Relaxed structures: In0.375Ga0.625As/In0.5Al0.5As0.0625P0.9375 on In0.5Al0.5As0.0625P0.9375(001)

Each layer is strained to the substrate's lattice, and an alloy is one quasirandom cell.

Bulk In0.375Ga0.625As, strained in its (001) plane (In0.375Ga0.625As), relaxed in r2SCAN+rVV10:
{"group": "Pm", "cell": {"a": 8.043, "b": 8.043, "c": 11.881, "beta": 90.0}, "sites": [["As", "1a", 0.2488, 0, 0.438], ["As", "1a", 0.2634, 0, 0.9325], ["As", "1a", 0.738, 0, 0.9288], ["As", "1a", 0.7492, 0, 0.4213], ["As", "1b", 0.2501, 0.5, 0.9416], ["As", "1b", 0.2628, 0.5, 0.4484], ["As", "1b", 0.7367, 0.5, 0.4318], ["As", "1b", 0.7498, 0.5, 0.9379], ["As", "2c", 0.5027, 0.2625, 0.6947], ["As", "2c", 0.5104, 0.25, 0.1757], ["As", "2c", 0.9887, 0.2631, 0.1853], ["As", "2c", 0.9989, 0.25, 0.7047], ["Ga", "1a", 0.5046, 0, 0.0573], ["Ga", "1b", 0.5037, 0.5, 0.0581], ["Ga", "1b", 0.5057, 0.5, 0.5672], ["Ga", "1b", 0.9958, 0.5, 0.0589], ["Ga", "2c", 0.2551, 0.2543, 0.8172], ["Ga", "2c", 0.7447, 0.2545, 0.3069], ["Ga", "2c", 0.7463, 0.2543, 0.817], ["In", "1a", 0.5057, 0, 0.5663], ["In", "1a", 0.9928, 0, 0.5668], ["In", "1a", 0.9972, 0, 0.0584], ["In", "1b", 0.994, 0.5, 0.5673], ["In", "2c", 0.2541, 0.2551, 0.3084]]}

Bulk In0.5Al0.5As0.0625P0.9375, strained in its (001) plane (8 Al, 1 As, 8 In and 15 P atoms), relaxed in r2SCAN+rVV10:
32
Lattice="8.0426 0 0 0 8.0426 0 0 0 11.3362" pbc="T T T"
In 0.001 0.032 0.62
Al 4.028 0.027 0.625
Al 0.03 3.988 0.646
Al 3.994 3.989 0.655
P 6.033 4.02 1.892
P 2.011 3.908 2.005
P 5.925 8.04 2.007
As 2.124 0.105 2.128
In 5.993 2.048 3.485
Al 2.037 2.089 3.527
In 2.042 5.953 3.525
In 5.993 5.993 3.487
P 0.095 2.023 4.857
P 3.914 2.135 4.971
P 8.029 6.03 4.973
P 4.029 5.923 5.087
In 0.038 0.04 6.433
In 3.986 0.039 6.432
In 0.029 3.989 6.445
Al 3.995 3.992 6.44
P 5.923 3.904 7.799
P 6.034 0.107 7.912
P 2.124 4.019 7.911
P 2.012 -0.001 8.025
Al 6.002 2.047 9.249
Al 2.043 2.041 9.261
Al 2.044 5.999 9.268
In 5.998 5.989 9.253
P 8.041 2.131 10.505
P 4.027 2.018 10.617
P 0.105 5.916 10.615
P 3.916 6.022 10.726

A superlattice of the two layers (12 Al, 26 As, 15 Ga, 21 In and 22 P atoms), relaxed in r2SCAN:
96
Lattice="8.0426 0 0 0 8.0426 0 0 0 34.8266" pbc="T T T"
Ga 4.015 4.041 0.719
Ga 0.001 4.052 0.689
In 0.014 8.038 0.718
Ga 4.003 8.016 0.695
As 2.003 4.109 2.112
As 6.034 4.086 2.1
As 2.122 7.953 2.227
As 5.917 7.968 2.193
Ga 5.992 5.993 3.632
In 2.05 2.048 3.683
In 5.989 2.039 3.687
Ga 2.042 5.99 3.665
As 8.031 6.027 5.013
As 4.025 5.927 5.136
As 8.042 1.999 5.223
As 4.019 2.115 5.346
In 8.039 4.069 6.74
In 4.022 7.992 6.749
In 8.04 7.98 6.748
Ga 4.023 4.071 6.751
As 2.111 4.047 8.265
As 5.929 4.045 8.269
As 2.01 8.036 8.381
As 6.031 8.036 8.384
Ga 2.046 2.052 9.72
Ga 5.997 2.052 9.723
Ga 2.045 6.007 9.718
Ga 5.998 6.006 9.72
As 0.001 5.933 11.043
As 0 2.128 11.09
As 4.022 2.007 11.203
As 4.021 6.038 11.153
Ga 0.003 4.065 12.581
Ga 4.02 4.056 12.57
Ga 4.025 8.006 12.609
In 8.04 8.023 12.569
As 2.025 4.107 13.979
As 6.02 4.115 13.972
As 2.096 7.949 14.088
As 5.948 7.941 14.099
In 2.053 2.039 15.547
In 5.996 2.049 15.535
Ga 2.046 5.993 15.538
Ga 5.998 5.982 15.555
As 0.012 5.922 16.924
As 4.01 5.996 17.036
As 8.04 2.106 17.09
As 4.032 2.019 17.204
Al 0.018 4.046 18.514
Al 4.01 4.039 18.541
Al 4.049 8.003 18.489
In 8.029 7.997 18.507
P 6.039 4.056 19.786
P 2.009 3.959 19.866
P 5.92 8.009 19.903
As 2.132 0.066 19.984
In 5.995 2.048 21.341
Al 2.038 2.091 21.354
In 2.041 5.958 21.435
In 5.992 5.993 21.411
P 0.104 2.023 22.708
P 3.907 2.138 22.822
P 8.032 6.03 22.878
P 4.024 5.922 22.993
In 0.042 0.054 24.309
In 3.984 0.053 24.306
In 0.033 3.976 24.323
Al 3.992 3.981 24.317
P 5.922 3.898 25.673
P 6.034 0.11 25.785
P 2.127 4.014 25.789
P 2.013 0.001 25.902
Al 2.044 2.039 27.135
Al 6.001 2.044 27.123
Al 2.045 5.998 27.143
In 5.997 5.988 27.127
P 8.042 2.136 28.367
P 4.025 2.011 28.484
P 0.107 5.909 28.492
P 3.913 6.027 28.607
In 0.006 0.041 29.811
Al 4.025 0.037 29.845
Al 0.035 3.977 29.859
Al 3.994 3.979 29.852
P 6.025 4 31.087
P 5.941 0.015 31.203
P 2.026 3.882 31.215
As 2.106 0.131 31.344
In 5.994 5.991 32.645
In 5.996 2.048 32.709
In 2.036 5.952 32.684
Al 2.036 2.095 32.786
P 0.077 2.121 34.13
P 8.026 5.942 34.129
P 3.937 2.033 34.233
P 4.026 6.011 34.228
